Relaxed structures: Na3Ag3Sb2

A uniaxial stress strained Na3Ag3Sb2 along [0001]. Positive strain is tensile. Indices refer to the conventional cell of the ordered crystal (R-3m). The atoms and the rest of the lattice relaxed, so that the only stress is the imposed one.

Na3Ag3Sb2 (R-3m), relaxed in LDA (VASP):
{"group": "R-3m", "cell": {"a": 5.572, "c": 21.204}, "sites": [["Ag", "9d", 0, 0.5, 0.5], ["Na", "3a", 0, 0, 0], ["Na", "6c", 0, 0, 0.417], ["Sb", "6c", 0, 0, 0.2689]]}

Na3Ag3Sb2 (R-3m), relaxed in vdW-DF2 (VASP):
{"group": "R-3m", "cell": {"a": 5.893, "c": 22.655}, "sites": [["Ag", "9d", 0, 0.5, 0.5], ["Na", "3a", 0, 0, 0], ["Na", "6c", 0, 0, 0.4144], ["Sb", "6c", 0, 0, 0.2681]]}

Na3Ag3Sb2 (R-3m), relaxed in r2SCAN0 (our DFT code):
{"group": "R-3m", "cell": {"a": 5.721, "c": 22.107}, "sites": [["Ag", "9d", 0, 0.5, 0.5], ["Na", "3a", 0, 0, 0], ["Na", "6c", 0, 0, 0.4097], ["Sb", "6c", 0, 0, 0.2646]]}

Na3Ag3Sb2 (R-3m), relaxed in rev-vdW-DF2 (CP2K):
{"group": "R-3m", "cell": {"a": 5.736, "c": 22.022}, "sites": [["Ag", "9d", 0, 0.5, 0.5], ["Na", "3a", 0, 0, 0], ["Na", "6c", 0, 0, 0.4184], ["Sb", "6c", 0, 0, 0.269]]}

Na3Ag3Sb2 (R-3m), -1% uniaxial strain along [0001], relaxed in HSE06 (our DFT code):
{"group": "R-3m", "cell": {"a": 5.787, "c": 21.803}, "sites": [["Ag", "9d", 0, 0.5, 0.5], ["Na", "3a", 0, 0, 0], ["Na", "6c", 0, 0, 0.4115], ["Sb", "6c", 0, 0, 0.2657]]}

Na3Ag3Sb2 (R-3m), -1% uniaxial strain along [0001], relaxed in PBEsol (our DFT code):
{"group": "R-3m", "cell": {"a": 5.682, "c": 21.322}, "sites": [["Ag", "9d", 0, 0.5, 0.5], ["Na", "3a", 0, 0, 0], ["Na", "6c", 0, 0, 0.4163], ["Sb", "6c", 0, 0, 0.2681]]}

Na3Ag3Sb2 (R-3m), -1% uniaxial strain along [0001], relaxed in r2SCAN (our DFT code):
{"group": "R-3m", "cell": {"a": 5.715, "c": 21.834}, "sites": [["Ag", "9d", 0, 0.5, 0.5], ["Na", "3a", 0, 0, 0], ["Na", "6c", 0, 0, 0.4131], ["Sb", "6c", 0, 0, 0.2665]]}

Na3Ag3Sb2 (R-3m), -1% uniaxial strain along [0001], relaxed in LDA (VASP):
{"group": "R-3m", "cell": {"a": 5.583, "c": 20.994}, "sites": [["Ag", "9d", 0, 0.5, 0.5], ["Na", "3a", 0, 0, 0], ["Na", "6c", 0, 0, 0.4175], ["Sb", "6c", 0, 0, 0.2695]]}

Na3Ag3Sb2 (R-3m), -1% uniaxial strain along [0001], relaxed in vdW-DF2 (VASP):
{"group": "R-3m", "cell": {"a": 5.908, "c": 22.429}, "sites": [["Ag", "9d", 0, 0.5, 0.5], ["Na", "3a", 0, 0, 0], ["Na", "6c", 0, 0, 0.4147], ["Sb", "6c", 0, 0, 0.2686]]}

Na3Ag3Sb2 (R-3m), -1% uniaxial strain along [0001], relaxed in r2SCAN0 (our DFT code):
{"group": "R-3m", "cell": {"a": 5.733, "c": 21.886}, "sites": [["Ag", "9d", 0, 0.5, 0.5], ["Na", "3a", 0, 0, 0], ["Na", "6c", 0, 0, 0.4103], ["Sb", "6c", 0, 0, 0.2652]]}

Na3Ag3Sb2 (R-3m), -1% uniaxial strain along [0001], relaxed in rev-vdW-DF2 (CP2K):
{"group": "R-3m", "cell": {"a": 5.748, "c": 21.78}, "sites": [["Ag", "9d", 0, 0.5, 0.5], ["Na", "3a", 0, 0, 0], ["Na", "6c", 0, 0, 0.4198], ["Sb", "6c", 0, 0, 0.2697]]}

Na3Ag3Sb2 (R-3m), +1% uniaxial strain along [0001], relaxed in HSE06 (our DFT code):
{"group": "R-3m", "cell": {"a": 5.762, "c": 22.243}, "sites": [["Ag", "9d", 0, 0.5, 0.5], ["Na", "3a", 0, 0, 0], ["Na", "6c", 0, 0, 0.4104], ["Sb", "6c", 0, 0, 0.2645]]}

Na3Ag3Sb2 (R-3m), +1% uniaxial strain along [0001], relaxed in PBEsol (our DFT code):
{"group": "R-3m", "cell": {"a": 5.659, "c": 21.753}, "sites": [["Ag", "9d", 0, 0.5, 0.5], ["Na", "3a", 0, 0, 0], ["Na", "6c", 0, 0, 0.4154], ["Sb", "6c", 0, 0, 0.2668]]}

Na3Ag3Sb2 (R-3m), +1% uniaxial strain along [0001], relaxed in r2SCAN (our DFT code):
{"group": "R-3m", "cell": {"a": 5.691, "c": 22.275}, "sites": [["Ag", "9d", 0, 0.5, 0.5], ["Na", "3a", 0, 0, 0], ["Na", "6c", 0, 0, 0.4122], ["Sb", "6c", 0, 0, 0.2653]]}

Na3Ag3Sb2 (R-3m), +1% uniaxial strain along [0001], relaxed in LDA (VASP):
{"group": "R-3m", "cell": {"a": 5.562, "c": 21.418}, "sites": [["Ag", "9d", 0, 0.5, 0.5], ["Na", "3a", 0, 0, 0], ["Na", "6c", 0, 0, 0.4166], ["Sb", "6c", 0, 0, 0.2683]]}

Na3Ag3Sb2 (R-3m), +1% uniaxial strain along [0001], relaxed in vdW-DF2 (VASP):
{"group": "R-3m", "cell": {"a": 5.879, "c": 22.882}, "sites": [["Ag", "9d", 0, 0.5, 0.5], ["Na", "3a", 0, 0, 0], ["Na", "6c", 0, 0, 0.4141], ["Sb", "6c", 0, 0, 0.2675]]}

Na3Ag3Sb2 (R-3m), +1% uniaxial strain along [0001], relaxed in r2SCAN0 (our DFT code):
{"group": "R-3m", "cell": {"a": 5.71, "c": 22.328}, "sites": [["Ag", "9d", 0, 0.5, 0.5], ["Na", "3a", 0, 0, 0], ["Na", "6c", 0, 0, 0.4092], ["Sb", "6c", 0, 0, 0.264]]}

Na3Ag3Sb2 (R-3m), +1% uniaxial strain along [0001], relaxed in rev-vdW-DF2 (CP2K):
{"group": "R-3m", "cell": {"a": 5.725, "c": 22.22}, "sites": [["Ag", "9d", 0, 0.5, 0.5], ["Na", "3a", 0, 0, 0], ["Na", "6c", 0, 0, 0.4184], ["Sb", "6c", 0, 0, 0.2685]]}

Na3Ag3Sb2 (R-3m), +2% uniaxial strain along [0001], relaxed in HSE06 (our DFT code):
{"group": "R-3m", "cell": {"a": 5.751, "c": 22.463}, "sites": [["Ag", "9d", 0, 0.5, 0.5], ["Na", "3a", 0, 0, 0], ["Na", "6c", 0, 0, 0.4099], ["Sb", "6c", 0, 0, 0.264]]}

Na3Ag3Sb2 (R-3m), +2% uniaxial strain along [0001], relaxed in PBEsol (our DFT code):
{"group": "R-3m", "cell": {"a": 5.649, "c": 21.969}, "sites": [["Ag", "9d", 0, 0.5, 0.5], ["Na", "3a", 0, 0, 0], ["Na", "6c", 0, 0, 0.4151], ["Sb", "6c", 0, 0, 0.2662]]}

Na3Ag3Sb2 (R-3m), +2% uniaxial strain along [0001], relaxed in r2SCAN (our DFT code):
{"group": "R-3m", "cell": {"a": 5.681, "c": 22.495}, "sites": [["Ag", "9d", 0, 0.5, 0.5], ["Na", "3a", 0, 0, 0], ["Na", "6c", 0, 0, 0.4119], ["Sb", "6c", 0, 0, 0.2647]]}

Na3Ag3Sb2 (R-3m), +2% uniaxial strain along [0001], relaxed in LDA (VASP):
{"group": "R-3m", "cell": {"a": 5.552, "c": 21.63}, "sites": [["Ag", "9d", 0, 0.5, 0.5], ["Na", "3a", 0, 0, 0], ["Na", "6c", 0, 0, 0.4162], ["Sb", "6c", 0, 0, 0.2676]]}

Na3Ag3Sb2 (R-3m), +2% uniaxial strain along [0001], relaxed in vdW-DF2 (VASP):
{"group": "R-3m", "cell": {"a": 5.866, "c": 23.108}, "sites": [["Ag", "9d", 0, 0.5, 0.5], ["Na", "3a", 0, 0, 0], ["Na", "6c", 0, 0, 0.4139], ["Sb", "6c", 0, 0, 0.267]]}

Na3Ag3Sb2 (R-3m), +2% uniaxial strain along [0001], relaxed in r2SCAN0 (our DFT code):
{"group": "R-3m", "cell": {"a": 5.699, "c": 22.55}, "sites": [["Ag", "9d", 0, 0.5, 0.5], ["Na", "3a", 0, 0, 0], ["Na", "6c", 0, 0, 0.4088], ["Sb", "6c", 0, 0, 0.2635]]}

Na3Ag3Sb2 (R-3m), +2% uniaxial strain along [0001], relaxed in rev-vdW-DF2 (CP2K):
{"group": "R-3m", "cell": {"a": 5.714, "c": 22.44}, "sites": [["Ag", "9d", 0, 0.5, 0.5], ["Na", "3a", 0, 0, 0], ["Na", "6c", 0, 0, 0.4194], ["Sb", "6c", 0, 0, 0.2679]]}

Na3Ag3Sb2 (R-3m), +2% uniaxial strain along [0001], other dimensions held, relaxed in HSE06 (our DFT code):
{"group": "R-3m", "cell": {"a": 5.775, "c": 22.463}, "sites": [["Ag", "9d", 0, 0.5, 0.5], ["Na", "3a", 0, 0, 0], ["Na", "6c", 0, 0, 0.4098], ["Sb", "6c", 0, 0, 0.2637]]}

Na3Ag3Sb2 (R-3m), +2% uniaxial strain along [0001], other dimensions held, relaxed in PBEsol (our DFT code):
{"group": "R-3m", "cell": {"a": 5.67, "c": 21.969}, "sites": [["Ag", "9d", 0, 0.5, 0.5], ["Na", "3a", 0, 0, 0], ["Na", "6c", 0, 0, 0.4151], ["Sb", "6c", 0, 0, 0.266]]}

Na3Ag3Sb2 (R-3m), +2% uniaxial strain along [0001], other dimensions held, relaxed in r2SCAN (our DFT code):
{"group": "R-3m", "cell": {"a": 5.703, "c": 22.495}, "sites": [["Ag", "9d", 0, 0.5, 0.5], ["Na", "3a", 0, 0, 0], ["Na", "6c", 0, 0, 0.4117], ["Sb", "6c", 0, 0, 0.2645]]}

Na3Ag3Sb2 (R-3m), +2% uniaxial strain along [0001], other dimensions held, relaxed in LDA (VASP):
{"group": "R-3m", "cell": {"a": 5.572, "c": 21.63}, "sites": [["Ag", "9d", 0, 0.5, 0.5], ["Na", "3a", 0, 0, 0], ["Na", "6c", 0, 0, 0.4162], ["Sb", "6c", 0, 0, 0.2674]]}

Na3Ag3Sb2 (R-3m), +2% uniaxial strain along [0001], other dimensions held, relaxed in vdW-DF2 (VASP):
{"group": "R-3m", "cell": {"a": 5.893, "c": 23.108}, "sites": [["Ag", "9d", 0, 0.5, 0.5], ["Na", "3a", 0, 0, 0], ["Na", "6c", 0, 0, 0.4136], ["Sb", "6c", 0, 0, 0.2668]]}

Na3Ag3Sb2 (R-3m), +2% uniaxial strain along [0001], other dimensions held, relaxed in r2SCAN0 (our DFT code):
{"group": "R-3m", "cell": {"a": 5.721, "c": 22.55}, "sites": [["Ag", "9d", 0, 0.5, 0.5], ["Na", "3a", 0, 0, 0], ["Na", "6c", 0, 0, 0.4087], ["Sb", "6c", 0, 0, 0.2632]]}

Na3Ag3Sb2 (R-3m), +2% uniaxial strain along [0001], other dimensions held, relaxed in rev-vdW-DF2 (CP2K):
{"group": "R-3m", "cell": {"a": 5.736, "c": 22.44}, "sites": [["Ag", "9d", 0, 0.5, 0.5], ["Na", "3a", 0, 0, 0], ["Na", "6c", 0, 0, 0.4192], ["Sb", "6c", 0, 0, 0.2677]]}
